Relaxed structures from a DFT study of an O vacancy near the interface of amorphous Al2O3 on amorphous InGaZnO4

They can include metastable forms and reference structures, such as a clean host or a free molecule. Learned potentials proposed many of the starting structures, and made any amorphous part.

A periodic cell (Al52Ga20In20O157Zn20), relaxed in r2SCAN:
269
Lattice="11 0 0 0 11 0 0 0 25.6374" pbc="T T T"
O 7.578 9.475 0.222
O 0.291 9.91 0.226
Ga 8.302 3.749 0.309
In 2.573 3.945 0.485
Zn 6.948 0.249 0.669
Zn 3.559 0.542 0.683
O 5.713 7.177 0.657
In 9.419 9.084 1.045
Ga 5.693 5.292 1.078
O 8.964 5.325 1.101
In 3.583 7.507 1.072
O 1.394 7.712 1.132
O 5.845 3.223 1.172
In 10.948 6.137 1.178
O 3.838 5.381 1.308
O 3.083 2.206 1.641
O 9.088 2.659 1.603
Zn 10.992 2.886 1.631
O 3.354 9.803 1.581
O 0.412 0.963 1.73
Zn 1.475 9.64 1.831
O 0.931 4.462 2.187
O 5.828 0.279 2.342
O 9.646 7.54 2.536
O 8.805 10.593 2.455
Ga 5.81 2.112 2.572
O 6.391 5.543 2.869
Zn 8.446 5.809 2.963
Ga 10.377 0.297 3.081
O 4.298 7.689 3.086
Ga 2.845 2.022 3.436
Zn 8.863 2.873 3.505
O 0.411 9.724 3.491
In 4.282 9.871 3.475
O 1.051 6.71 3.705
O 7.176 2.074 3.814
O 4.601 2.67 3.891
Zn 4.995 4.68 3.984
Ga 1.344 4.867 3.975
Ga 10.739 7.982 3.969
O 2.91 0.349 4.133
In 7.38 10.907 4.115
O 9.356 4.544 4.265
Zn 2.87 7.117 4.263
In 6.025 7.306 4.299
O 1.645 3.002 4.381
O 10.121 1.466 4.477
O 6.032 9.372 4.452
O 3.213 5.188 4.567
O 7.926 6.878 4.994
Zn 1.612 10.195 5.033
O 2.961 8.83 5.121
Ga 5.704 2.406 5.508
O 6.177 4.207 5.536
O 8.77 10.057 5.465
Zn 0.117 2.968 5.671
O 10.651 8.124 5.771
O 6.565 0.866 5.922
O 0.856 4.911 5.9
In 8.267 4.972 5.968
O 5.068 6.822 6.149
In 2.795 4.047 6.387
In 9.766 0.551 6.466
O 4.129 2.32 6.596
In 8.659 8.228 6.576
Zn 0.285 6.535 6.735
O 0.826 10.753 6.724
In 3.868 8.296 6.931
O 9.698 2.636 7.01
Zn 2.717 0.931 7.128
O 1.483 2.532 7.192
O 4.119 10.402 7.316
Zn 5.647 5.407 7.415
O 9.402 6.294 7.381
O 1.735 7.685 7.605
In 6.346 10.805 7.656
O 7.409 4.452 7.814
O 7.03 8.787 7.779
Ga 0.807 9.296 7.888
O 3.999 4.511 8.032
O 8.426 0.408 8.116
In 8.07 2.551 8.495
O 6.073 1.856 8.637
Ga 4.416 2.706 8.551
O 10.113 9.052 8.624
In 0.26 3.044 8.829
Zn 8.546 5.524 9.026
O 4.175 8.317 9.037
O 3.316 1.166 9.151
Ga 3.876 10.221 9.23
O 1.944 9.76 9.349
O 5.926 6.102 9.356
O 10.935 1.111 9.547
O 9.434 3.806 9.623
Zn 2.263 7.629 9.578
In 6.285 8.155 9.652
O 5.719 10.352 9.775
O 1.746 3.859 10.026
In 9.339 10.908 9.954
Zn 1.622 0.491 10.144
Ga 9.998 7.902 10.135
O 8.33 7.072 10.221
O 4.555 3.405 10.361
Ga 4.666 5.258 10.367
O 0.506 6.931 10.365
Zn 6.109 1.238 10.573
O 8.068 1.5 10.565
O 3.202 6.416 10.771
Ga 2.935 2.919 11.195
O 9.756 9.375 11.3
In 1.307 5.35 11.559
O 2.113 1.384 11.732
In 9.166 2.875 11.672
O 3.418 9.368 11.836
Zn 7.486 6.324 11.943
O 5.915 8.329 11.944
Ga 4.215 7.463 12.03
O 5.344 5.783 12.144
O 5.148 1.244 12.165
O 10.922 3.786 12.156
O 8.082 4.57 12.373
O 2.951 4.22 12.504
Zn 4.942 10.409 12.47
O 10.083 1.188 12.817
Ga 0.915 1.279 13.111
Ga 9.792 8.918 13.093
O 8.303 7.725 13.231
Ga 2.285 9.149 13.315
Ga 4.562 4.468 13.414
O 0.546 8.271 13.394
O 3.19 7.394 13.514
Zn 5.722 2.338 13.651
O 0.803 5.587 13.659
Ga 6.681 8.428 13.753
O 7.719 2.388 13.904
Al 0.112 4.022 13.893
O 1.492 10.754 13.941
O 6.226 10.169 14.029
Al 8.006 4.123 14.059
O 1.072 2.631 14.317
Al 0.709 6.986 14.631
O 9.482 9.94 14.564
In 9.196 1.078 14.781
O 9.605 4.04 14.831
O 7.395 5.518 15
O 3.122 9.258 15.105
O 4.14 5.664 15.226
O 5.732 7.609 15.216
Al 3.648 7.521 15.302
O 5.28 1.48 15.416
O 10.217 7.211 15.536
Al 6.138 10.981 15.61
Al 1.944 10.436 15.683
O 2.001 6.788 15.783
O 3.06 3.407 15.877
Al 5.793 5.745 15.863
Al 8.654 6.46 15.986
Al 9.837 8.957 16.009
Al 1.388 2.533 16.104
Al 2.483 5.06 16.109
O 7.795 0.274 16.208
O 2.218 1.006 16.327
O 10.508 1.913 16.333
O 8.205 8.211 16.32
Al 4.574 2.731 16.443
O 0.717 4.277 16.385
O 0.457 9.644 16.382
Al 9.869 3.602 16.671
O 5.738 4.105 16.715
O 5.535 9.771 16.766
Al 6.536 8.257 16.919
O 8.075 2.786 17.183
O 8.899 5.139 17.161
O 3.984 7.672 17.274
O 6.631 6.415 17.355
Al 7.278 4.285 17.589
O 2.716 10.158 17.697
Al 7.888 1.139 17.753
Al 4.2 9.328 17.825
O 2.615 5.23 17.88
O 4.259 1.956 17.983
O 1.502 2.539 18.115
Al 0.966 9.572 18.104
Al 2.61 1.048 18.177
Al 2.76 6.899 18.335
O 10.259 3.482 18.516
Al 1.14 4.331 18.494
O 1.376 7.937 18.566
O 10.185 9.079 18.589
O 6.478 0.544 18.651
O 9.323 0.805 18.737
O 6.776 8.524 18.697
Al 10.877 1.802 18.753
O 0.087 5.741 18.834
O 0.852 0.192 18.866
Al 7.201 6.793 19.123
Al 9.444 5.029 19.221
O 7.452 4.715 19.301
O 8.93 6.814 19.343
Al 10.687 7.419 19.272
Al 5.103 1.505 19.495
O 4.563 9.343 19.617
Al 9.481 10.301 19.664
Al 6.387 9.979 19.786
O 3.314 0.86 19.922
O 3.466 6.768 19.955
O 1.842 4.269 20.298
O 5.955 6.387 20.328
O 0.426 1.899 20.513
O 5.986 2.794 20.463
O 7.991 10.197 20.52
Al 0.981 0.179 20.749
Al 4.856 7.763 20.741
Al 6.152 4.619 20.768
O 2.057 9.727 20.85
O 5.564 0.343 20.889
O 9.772 4.695 20.948
Al 2.942 5.469 21.02
O 0.11 7.446 20.997
Al 3.752 10.434 20.965
O 10.437 10.367 21.103
Al 1.312 3.032 21.452
O 6.215 8.77 21.453
O 4.371 4.57 21.61
Al 6.597 1.652 21.822
Al 0.071 5.764 21.816
Al 1.664 8.152 21.769
O 3.636 8.275 22.007
Al 7.594 9.616 22.139
O 1.85 6.28 22.154
O 8.263 2.337 22.251
O 7.184 4.855 22.29
Al 8.863 4.189 22.388
O 2.693 2.458 22.483
O 1.017 0.424 22.563
O 0.469 3.995 22.639
O 3.871 10.931 22.771
Al 4.143 3.375 22.903
Al 10.609 10.223 22.886
O 6.988 0.099 23.017
O 9.057 9.07 23.002
O 5.611 2.403 23.127
O 9.796 5.929 23.096
Al 2.48 0.864 23.312
O 0.756 8.822 23.275
O 5.027 6.432 23.596
Al 4.152 7.906 23.631
Al 6.58 5.753 23.704
Al 9.285 7.452 23.765
Al 5.351 10.823 23.75
Al 8.707 1.718 23.87
O 9.999 0.528 24.193
O 9.318 3.539 24.198
O 7.585 7.153 24.195
Al 0.101 3.948 24.327
O 5.368 9.116 24.256
O 4.056 3.479 24.675
O 2.835 8.04 24.763
O 2.161 0.554 24.976
Al 5.715 2.65 25.015
Al 1.049 8.379 25.011
O 6.694 4.598 25.09
O 5.203 0.812 25.232
O 7.507 1.954 25.18
O 0.992 5.157 25.223
O 10.266 7.656 25.238
Al 6.567 8.213 25.203
O 0.587 2.584 25.337
Al 0.45 0.747 25.495

A periodic cell (Al52Ga20In20O157Zn20, charge +2), relaxed in HSE06:
269
Lattice="11 0 0 0 11 0 0 0 25.6374" pbc="T T T"
O 7.577 9.475 0.219
O 0.26 9.913 0.224
Ga 8.296 3.768 0.31
In 2.583 3.953 0.493
O 5.669 7.192 0.598
Zn 6.946 0.246 0.681
Zn 3.562 0.544 0.681
In 9.402 9.08 1.048
Ga 5.68 5.316 1.062
O 8.977 5.339 1.076
In 10.952 6.139 1.15
In 3.569 7.523 1.066
O 1.389 7.715 1.118
O 5.859 3.243 1.167
O 3.83 5.399 1.296
O 3.074 2.21 1.64
O 9.083 2.691 1.609
Zn 10.987 2.896 1.613
O 3.321 9.826 1.611
O 0.395 0.967 1.722
Zn 1.444 9.647 1.824
O 0.921 4.482 2.169
O 5.801 0.299 2.333
O 8.768 10.601 2.443
O 9.627 7.55 2.522
Ga 5.776 2.124 2.553
O 6.369 5.596 2.847
Zn 8.428 5.819 2.922
Ga 10.337 0.312 3.053
O 4.279 7.713 3.071
Ga 2.832 2.029 3.435
Zn 8.822 2.886 3.505
O 0.364 9.735 3.475
In 4.235 9.89 3.493
O 1.016 6.717 3.702
O 7.13 2.089 3.807
O 4.582 2.697 3.869
Zn 4.967 4.705 3.95
Ga 1.326 4.879 3.959
Ga 10.708 7.987 3.958
In 7.342 10.924 4.096
O 2.896 0.38 4.198
Zn 2.84 7.124 4.22
O 1.619 3.018 4.344
O 9.287 4.568 4.262
In 5.998 7.348 4.279
O 5.989 9.407 4.436
O 10.083 1.468 4.457
O 3.186 5.199 4.561
O 7.875 6.929 5.003
Zn 1.555 10.185 5.009
O 2.909 8.825 5.111
Ga 5.716 2.438 5.464
O 6.147 4.25 5.514
O 8.704 10.062 5.46
Zn 0.105 2.962 5.635
O 10.609 8.134 5.761
O 6.599 0.923 5.926
O 0.833 4.911 5.888
In 8.216 5.034 5.942
O 5.052 6.845 6.122
In 9.725 0.541 6.421
In 2.776 4.056 6.356
O 4.146 2.351 6.553
In 8.616 8.246 6.553
Zn 0.233 6.532 6.712
O 0.761 10.742 6.703
In 3.811 8.262 6.896
Zn 2.752 0.953 6.977
O 9.739 2.585 7.022
O 1.494 2.527 7.138
O 4.168 10.385 7.207
Zn 5.603 5.366 7.346
O 9.34 6.337 7.376
O 1.691 7.68 7.614
In 6.342 10.84 7.62
O 7.412 4.421 7.773
O 7.044 8.865 7.829
Ga 0.761 9.287 7.858
O 3.962 4.491 8.019
O 8.42 0.423 8.111
In 8.082 2.551 8.456
Ga 4.374 2.703 8.527
O 6.057 1.873 8.628
In 0.258 3.033 8.74
O 10.097 9.07 8.67
O 3.28 1.167 9.025
Zn 8.498 5.522 9.015
O 4.154 8.332 8.99
Ga 3.809 10.24 9.049
O 5.885 6.086 9.262
O 1.926 9.807 9.271
O 9.454 3.808 9.569
Zn 2.215 7.63 9.59
In 6.256 8.098 9.582
O 10.886 1.214 9.72
O 5.549 10.384 9.856
In 9.348 10.886 9.923
O 1.644 3.908 10.005
Zn 1.626 0.549 10.079
Ga 9.927 7.896 10.159
Ga 4.664 5.255 10.335
O 8.268 7.045 10.263
O 4.486 3.393 10.378
O 0.455 6.957 10.43
Zn 6.129 1.337 10.525
O 8.076 1.476 10.564
O 3.193 6.401 10.742
Ga 2.819 3.037 11.197
O 9.719 9.372 11.319
In 9.354 2.808 11.534
In 1.141 5.347 11.598
O 2.195 1.39 11.696
O 3.139 9.197 11.795
Zn 4.723 10.29 11.815
O 5.405 5.89 12.032
Ga 4.161 7.506 11.952
O 5.752 8.564 12.036
Zn 7.489 6.176 12.112
O 5.194 1.089 12.179
O 0.027 3.666 12.252
O 8.162 4.375 12.296
O 2.782 4.271 12.539
O 10.122 1.147 12.828
Ga 0.967 1.245 13.054
Ga 9.727 8.91 13.104
O 8.193 7.79 13.223
Zn 4.098 5.238 13.442
Ga 2.179 9.051 13.374
O 3.302 7.244 13.54
O 0.455 8.234 13.56
Ga 6.082 1.21 13.712
O 0.469 5.621 13.693
O 7.621 2.133 13.847
Ga 6.611 8.573 13.758
O 1.53 10.731 13.933
Al 0.132 3.943 14.034
Al 7.95 3.89 13.957
O 1.091 2.499 14.347
O 6.385 10.372 14.254
O 6.911 5.066 14.606
O 9.484 9.97 14.56
In 9.345 1.101 14.81
O 9.511 3.615 14.794
Al 0.542 6.928 14.795
O 3.064 9.17 15.099
O 5.797 7.65 15.23
O 4.151 5.679 15.38
Al 3.624 7.485 15.366
O 5.393 1.471 15.456
Al 1.974 10.443 15.676
Al 5.862 5.68 15.801
O 1.977 6.718 15.757
O 3.114 3.398 15.867
O 10.25 7.317 15.932
Al 9.854 9.104 16.047
Al 6.268 10.99 15.956
Al 1.464 2.491 16.102
O 0.692 4.235 16.106
Al 2.458 5.017 16.133
O 7.955 0.307 16.315
O 2.333 0.989 16.338
O 0.472 9.76 16.425
O 10.607 1.836 16.498
Al 4.613 2.75 16.483
Al 9.902 3.527 16.646
O 8.25 8.461 16.559
O 5.744 4.112 16.83
Al 8.87 6.787 16.946
Al 6.531 8.243 16.906
O 5.515 9.731 16.855
O 8.941 5.029 17.042
O 6.859 6.403 17.222
O 8.133 2.748 17.273
O 4.003 7.617 17.302
Al 7.334 4.245 17.565
O 2.763 10.131 17.707
Al 7.985 1.13 17.868
O 2.553 5.184 17.895
Al 4.201 9.257 17.911
O 4.329 1.911 17.98
O 1.588 2.571 18.086
Al 1.033 9.589 18.122
Al 2.673 1.028 18.19
Al 2.797 6.836 18.367
O 10.357 3.489 18.505
O 1.45 7.925 18.545
O 6.513 0.488 18.619
Al 10.944 1.77 18.659
Al 1.193 4.276 18.671
O 6.654 8.393 18.728
O 10.298 9.092 18.671
O 9.391 0.801 18.836
O 8.966 6.835 18.837
O 0.937 0.216 18.861
O 0.129 5.723 18.873
Al 7.158 6.703 19.116
Al 9.492 4.968 19.182
Al 10.823 7.432 19.248
O 7.52 4.782 19.263
Al 5.152 1.471 19.507
O 4.553 9.318 19.676
Al 9.525 10.281 19.713
Al 6.385 9.909 19.82
O 3.383 0.844 19.924
O 3.501 6.715 19.981
O 6.038 2.792 20.448
O 1.874 4.253 20.379
O 5.968 6.337 20.358
O 0.475 1.925 20.464
O 8.015 10.07 20.485
Al 0.981 0.21 20.757
Al 6.134 4.588 20.839
Al 4.873 7.734 20.791
O 2.032 9.738 20.845
O 5.64 0.333 20.882
O 9.714 4.805 20.924
O 0.075 7.457 20.986
Al 3.737 10.408 20.986
Al 2.957 5.468 21.096
O 10.442 10.413 21.147
Al 1.3 3.002 21.508
O 6.225 8.748 21.47
O 4.379 4.54 21.645
Al 6.635 1.653 21.832
Al 0.048 5.792 21.825
Al 1.645 8.181 21.792
O 3.615 8.3 22.003
O 1.819 6.304 22.154
Al 7.606 9.608 22.151
O 8.288 2.359 22.255
O 7.189 4.852 22.313
Al 8.885 4.221 22.411
O 2.677 2.478 22.541
O 1.026 0.471 22.558
O 0.376 3.991 22.614
O 3.883 10.955 22.757
Al 4.152 3.35 22.936
Al 10.613 10.256 22.916
O 7.017 0.106 23.003
O 9.067 9.078 23.009
O 5.616 2.378 23.123
O 9.777 5.949 23.093
Al 2.487 0.863 23.332
O 0.757 8.851 23.278
O 5.034 6.48 23.501
Al 4.153 7.946 23.633
Al 6.57 5.777 23.708
Al 5.371 10.862 23.735
Al 9.276 7.467 23.782
Al 8.72 1.746 23.88
O 10.005 0.548 24.191
O 9.316 3.559 24.214
O 7.575 7.175 24.188
O 5.372 9.152 24.234
Al 0.1 3.936 24.331
O 4.078 3.481 24.691
O 2.834 8.061 24.761
O 2.154 0.527 24.981
Al 5.729 2.653 25.027
Al 1.044 8.395 25.016
O 6.684 4.629 25.092
O 5.209 0.823 25.228
O 7.511 1.97 25.176
O 1.007 5.139 25.206
O 10.27 7.661 25.234
Al 6.556 8.238 25.187
O 0.592 2.575 25.324
Al 0.447 0.748 25.501

A periodic cell (Al52Ga20In20O157Zn20, charge +2), relaxed in HSE06:
269
Lattice="11 0 0 0 11 0 0 0 25.6374" pbc="T T T"
O 7.582 9.473 0.219
O 0.266 9.914 0.231
Ga 8.309 3.762 0.298
In 2.6 3.958 0.483
O 5.689 7.194 0.612
Zn 6.944 0.242 0.672
Zn 3.559 0.547 0.671
In 9.409 9.082 1.039
Ga 5.695 5.316 1.053
O 8.989 5.334 1.07
In 10.959 6.143 1.148
In 3.583 7.524 1.062
O 1.399 7.718 1.123
O 5.862 3.244 1.159
O 3.844 5.399 1.303
O 3.078 2.214 1.634
O 9.091 2.689 1.606
Zn 10.997 2.899 1.61
O 3.328 9.831 1.608
O 0.404 0.968 1.727
Zn 1.45 9.649 1.825
O 0.917 4.486 2.182
O 5.811 0.299 2.337
Ga 5.781 2.127 2.546
O 9.629 7.553 2.521
O 8.776 10.598 2.454
O 6.377 5.597 2.848
Zn 8.433 5.818 2.906
Ga 10.342 0.319 3.054
O 4.286 7.72 3.072
Ga 2.835 2.034 3.426
Zn 8.822 2.893 3.495
O 0.369 9.74 3.479
In 4.247 9.901 3.483
O 1.016 6.727 3.714
O 7.132 2.096 3.806
O 4.585 2.703 3.86
Zn 4.962 4.712 3.935
Ga 1.329 4.888 3.959
Ga 10.708 7.997 3.956
In 7.346 10.929 4.093
O 2.903 0.385 4.191
Zn 2.839 7.138 4.21
O 9.281 4.571 4.263
In 6 7.353 4.277
O 1.641 3.026 4.359
O 5.992 9.415 4.448
O 10.089 1.474 4.467
O 3.188 5.215 4.563
O 7.877 6.943 5.005
Zn 1.562 10.198 5.002
O 2.916 8.838 5.107
Ga 5.713 2.445 5.452
O 6.137 4.256 5.513
O 8.701 10.076 5.478
Zn 0.098 2.966 5.625
O 10.611 8.145 5.762
O 6.605 0.937 5.925
O 0.823 4.909 5.883
In 8.196 5.045 5.929
O 5.074 6.862 6.141
In 2.766 4.046 6.34
In 9.728 0.549 6.434
O 4.14 2.341 6.547
In 8.618 8.254 6.55
Zn 0.233 6.534 6.699
O 0.769 10.747 6.703
In 3.814 8.277 6.885
Zn 2.734 0.953 6.986
O 9.732 2.596 7.037
O 1.48 2.523 7.137
O 4.165 10.398 7.223
Zn 5.59 5.373 7.358
O 9.34 6.341 7.37
O 1.698 7.681 7.601
In 6.336 10.851 7.611
O 7.401 4.44 7.77
O 7.047 8.879 7.827
Ga 0.76 9.283 7.847
O 3.95 4.492 8.002
O 8.406 0.441 8.127
In 8.064 2.567 8.452
Ga 4.369 2.71 8.501
O 6.049 1.878 8.62
In 0.224 3.014 8.736
O 10.095 9.081 8.66
O 3.276 1.178 9.05
Zn 8.509 5.533 8.998
O 4.157 8.335 8.983
Ga 3.808 10.246 9.067
O 5.891 6.078 9.311
O 1.929 9.793 9.269
O 9.419 3.813 9.596
Zn 2.232 7.615 9.567
In 6.241 8.104 9.555
O 10.874 1.191 9.697
O 5.549 10.393 9.869
In 9.316 10.905 9.938
O 1.638 3.871 9.977
Zn 1.601 0.52 10.077
Ga 9.945 7.916 10.147
O 8.28 7.059 10.254
O 4.505 3.379 10.365
Ga 4.682 5.245 10.399
O 0.456 6.942 10.378
Zn 6.096 1.385 10.523
O 8.05 1.501 10.601
O 3.212 6.413 10.752
Ga 2.827 2.98 11.145
O 9.71 9.385 11.316
In 1.151 5.319 11.524
In 9.258 2.864 11.589
O 2.151 1.37 11.694
O 3.196 9.239 11.789
Zn 4.802 10.307 11.834
Zn 7.496 6.272 12.025
Ga 4.177 7.528 11.965
O 5.4 5.884 12.096
O 5.782 8.56 12.062
O 5.245 1.114 12.218
O 10.946 3.713 12.244
O 8.058 4.456 12.394
O 2.784 4.225 12.462
O 10.069 1.19 12.887
Ga 0.93 1.262 13.067
Ga 9.752 8.928 13.109
O 8.205 7.805 13.233
Ga 2.206 9.129 13.34
Zn 3.949 5.269 13.436
O 0.513 8.258 13.425
O 3.291 7.257 13.536
O 0.668 5.605 13.622
Ga 6.122 1.258 13.757
Ga 6.628 8.597 13.794
O 7.598 2.287 14.001
Al 0.174 3.982 14.018
O 1.495 10.753 13.952
Al 8.017 4.029 14.073
O 1.113 2.538 14.326
O 6.432 10.4 14.273
Al 0.655 6.958 14.649
O 9.497 9.94 14.597
O 9.576 3.794 14.831
In 9.345 1.066 14.876
O 7.423 5.477 14.965
O 3.084 9.202 15.064
O 5.757 7.652 15.233
O 4.171 5.679 15.346
Al 3.639 7.514 15.366
O 5.368 1.44 15.473
O 10.185 7.215 15.561
O 1.989 6.744 15.746
Al 1.965 10.427 15.698
Al 5.849 5.744 15.849
O 3.113 3.417 15.858
Al 8.62 6.482 16.023
Al 9.842 8.961 16.043
Al 6.264 10.982 15.995
Al 1.451 2.512 16.096
O 0.714 4.26 16.118
Al 2.442 5.034 16.149
O 2.295 0.996 16.33
O 7.955 0.295 16.353
O 8.201 8.237 16.355
O 0.469 9.647 16.392
O 10.589 1.881 16.453
Al 4.607 2.751 16.459
Al 9.915 3.589 16.686
O 5.818 4.078 16.65
O 5.52 9.7 16.865
Al 6.545 8.211 16.967
O 8.952 5.131 17.126
O 8.144 2.8 17.246
O 6.702 6.378 17.329
O 3.958 7.627 17.299
Al 7.331 4.301 17.584
O 2.732 10.129 17.666
Al 7.982 1.187 17.876
O 2.557 5.2 17.9
Al 4.174 9.262 17.901
O 4.311 1.955 17.974
O 1.57 2.579 18.084
Al 0.986 9.572 18.111
Al 2.652 1.04 18.177
Al 2.746 6.859 18.388
O 10.353 3.514 18.513
O 6.498 0.53 18.593
O 1.395 7.938 18.579
O 10.216 9.091 18.604
Al 10.942 1.799 18.706
Al 1.185 4.3 18.683
O 6.771 8.457 18.732
O 0.914 0.207 18.845
O 9.387 0.84 18.839
O 0.143 5.739 18.894
Al 9.489 5.036 19.242
Al 7.239 6.749 19.168
O 7.489 4.736 19.293
O 8.972 6.81 19.321
Al 10.717 7.427 19.298
Al 5.138 1.487 19.497
O 4.571 9.31 19.649
Al 9.512 10.297 19.693
Al 6.398 9.926 19.817
O 3.378 0.834 19.891
O 3.49 6.73 19.981
O 5.973 6.359 20.346
O 1.898 4.25 20.376
O 0.499 1.917 20.474
O 6.024 2.783 20.453
O 8.011 10.17 20.507
Al 0.999 0.193 20.748
Al 6.165 4.599 20.802
Al 4.882 7.735 20.779
O 2.065 9.741 20.848
O 5.615 0.33 20.866
O 9.794 4.696 20.959
O 0.125 7.457 21.019
Al 3.765 10.415 20.976
Al 2.976 5.471 21.097
O 10.465 10.379 21.114
O 6.242 8.762 21.448
Al 1.329 3.004 21.51
O 4.401 4.549 21.639
Al 6.632 1.647 21.826
Al 0.084 5.773 21.839
Al 1.669 8.171 21.789
O 3.642 8.296 22.004
Al 7.616 9.617 22.145
O 1.858 6.296 22.178
O 8.285 2.344 22.255
O 7.204 4.851 22.299
Al 8.886 4.2 22.406
O 1.026 0.464 22.549
O 2.714 2.45 22.515
O 0.472 3.997 22.651
O 3.892 10.943 22.757
Al 4.169 3.352 22.922
Al 10.625 10.244 22.897
O 7.01 0.102 23.003
O 9.079 9.077 22.997
O 5.627 2.375 23.126
O 9.798 5.935 23.096
Al 2.492 0.85 23.319
O 0.778 8.856 23.282
O 5.05 6.474 23.532
Al 4.163 7.937 23.634
Al 6.589 5.772 23.696
Al 5.373 10.853 23.738
Al 9.295 7.461 23.764
Al 8.724 1.732 23.874
O 10.012 0.538 24.185
O 9.333 3.546 24.202
O 7.593 7.171 24.182
O 5.381 9.145 24.237
Al 0.116 3.937 24.338
O 4.086 3.484 24.681
O 2.846 8.06 24.765
O 2.156 0.525 24.971
Al 5.736 2.651 25.018
Al 1.055 8.398 25.015
O 6.702 4.625 25.087
O 5.214 0.82 25.231
O 7.52 1.966 25.176
O 1.017 5.137 25.226
O 10.281 7.663 25.229
Al 6.569 8.228 25.181
O 0.597 2.572 25.333
Al 0.45 0.746 25.495
